Relaxed structures from a DFT study of the aqueous oxidation of the Si-H bond of Si(AsH2)(SiH3)(OH)-H (a cluster model of silicon with arsenic) by HO2⁻; 3 further explicit waters, multistep oxidation

They can include metastable forms and fragments. Learned potentials proposed many of the starting structures.

The reactants' complex (1 As, 14 H, 6 O and 2 Si atoms, charge -1, singlet), relaxed in B3LYP-D4 in a continuum of water:
23
pbc="F F F"
O -0.802 -0.196 -0.281
Si -0.143 -0.975 0.976
Si -1.059 -0.279 3.03
As 2.232 -0.62 1.027
H -0.296 -2.463 0.878
O -0.627 -1.273 -2.617
O 0.717 -1.807 -2.574
O 0.587 1.89 -1.138
O -2.967 1.29 0.145
O 2.127 0.478 -2.869
H -0.731 -0.866 -1.687
H -2.528 -0.512 3.144
H -0.41 -0.993 4.168
H -0.827 1.179 3.232
H 2.116 0.776 1.635
H 2.397 -1.288 2.392
H 1.275 -0.997 -2.735
H 1.106 2.205 -0.383
H 0.043 1.126 -0.777
H -3.66 0.686 0.449
H -2.172 0.705 -0.016
H 2.017 0.875 -3.746
H 1.605 1.059 -2.254

The products' complex (1 As, 14 H, 6 O and 2 Si atoms, charge -1, singlet), relaxed in B3LYP-D4 in a continuum of water:
23
pbc="F F F"
O -0.901 0.644 1.814
Si 0.007 -0.295 0.778
Si -0.314 -2.501 1.538
As 2.289 0.396 1.082
H -2.582 -2.111 -1.497
O -0.843 3.275 1.025
O -0.372 -0.11 -0.773
O -0.915 2.353 -1.54
O -1.747 -2.031 -1.98
O 1.657 -0.2 -2.531
H -1.252 -1.297 -1.511
H -1.731 -2.958 1.443
H 0.103 -2.655 2.961
H 0.51 -3.448 0.735
H 2.865 -0.818 0.358
H 2.437 -0.248 2.458
H -0.833 3.059 0.056
H -0.702 1.401 -1.287
H -0.179 2.634 -2.104
H -0.891 1.616 1.622
H 0.027 3.662 1.205
H 2.457 -0.19 -1.984
H 0.911 -0.179 -1.869

An intermediate (1 As, 14 H, 6 O and 2 Si atoms, charge -1, singlet), relaxed in B3LYP-D4 in a continuum of water:
23
pbc="F F F"
O 1.177 0.593 -0.613
Si 0.189 1.314 0.573
Si -0.305 0.223 2.603
As 2.271 2.361 1.808
H -0.256 2.715 0.325
O -1.299 0.589 -0.134
O -1.627 1.111 -1.462
O -0.663 -0.716 -3.258
O 0.751 -2.047 -1.299
O -1.801 -2.087 -0.161
H 2.115 0.807 -0.499
H -1.463 -0.719 2.641
H 0.889 -0.55 3.052
H -0.563 1.257 3.646
H 2.841 2.992 0.534
H 3.236 1.174 1.737
H -1.256 0.425 -2.079
H -1.384 -1.274 -3.588
H -0.132 -1.306 -2.667
H -0.084 -2.245 -0.818
H 0.985 -1.14 -0.989
H -1.939 -2.371 0.755
H -1.682 -1.104 -0.107
